Relaxed crystal structures

PrNi2GeP (P4/nmm), relaxed in r2SCAN:
{"group": "P4/nmm", "origin": 2, "cell": {"a": 4.133, "c": 9.402}, "sites": [["Pr", "2c", 0.25, 0.25, 0.2593], ["Ni", "2a", 0.75, 0.25, 0], ["Ni", "2c", 0.25, 0.25, 0.5992], ["Ge", "2c", 0.25, 0.25, 0.8692], ["P", "2b", 0.75, 0.25, 0.5]]}

TbNi2GeP (I4mm), relaxed in r2SCAN:
{"group": "I4mm", "cell": {"a": 3.936, "c": 9.61}, "sites": [["Tb", "2a", 0, 0, 0], ["Ni", "4b", 0, 0.5, 0.2409], ["Ge", "2a", 0, 0, 0.3737], ["P", "2a", 0, 0, 0.6275]]}

CeNiCuGe2 (P4/nmm), relaxed in r2SCAN:
{"group": "P4/nmm", "origin": 2, "cell": {"a": 4.175, "c": 9.702}, "sites": [["Ce", "2c", 0.25, 0.25, 0.2536], ["Ni", "2c", 0.25, 0.25, 0.6189], ["Cu", "2a", 0.75, 0.25, 0], ["Ge", "2b", 0.75, 0.25, 0.5], ["Ge", "2c", 0.25, 0.25, 0.862]]}

Tb4Zn5Ge6 (Cmc21), relaxed in r2SCAN:
{"group": "Cmc2_1", "cell": {"a": 4.235, "b": 18.349, "c": 15.698}, "sites": [["Tb", "4a", 0, 0.0319, 0], ["Tb", "4a", 0, 0.0365, 0.2717], ["Tb", "4a", 0, 0.1741, 0.4541], ["Tb", "4a", 0, 0.1794, 0.8124], ["Zn", "4a", 0, 0.1472, 0.1385], ["Zn", "4a", 0, 0.2901, 0.1427], ["Zn", "4a", 0, 0.3457, 0.4941], ["Zn", "4a", 0, 0.4282, 0.2146], ["Zn", "4a", 0, 0.4302, 0.055], ["Ge", "4a", 0, 0.1175, 0.635], ["Ge", "4a", 0, 0.2132, 0.2752], ["Ge", "4a", 0, 0.2219, 1.0002], ["Ge", "4a", 0, 0.4305, 0.8987], ["Ge", "4a", 0, 0.4341, 0.3691], ["Ge", "4a", 0, 0.4398, 0.6336]]}

CeNi2GeN (Cmcm), relaxed in r2SCAN:
{"group": "Cmcm", "cell": {"a": 3.504, "b": 11.396, "c": 6.898}, "sites": [["Ce", "4c", 0, 0.4675, 0.25], ["Ni", "8f", 0, 0.1673, 0.0517], ["Ge", "4c", 0, 0.7353, 0.25], ["N", "4a", 0, 0, 0]]}
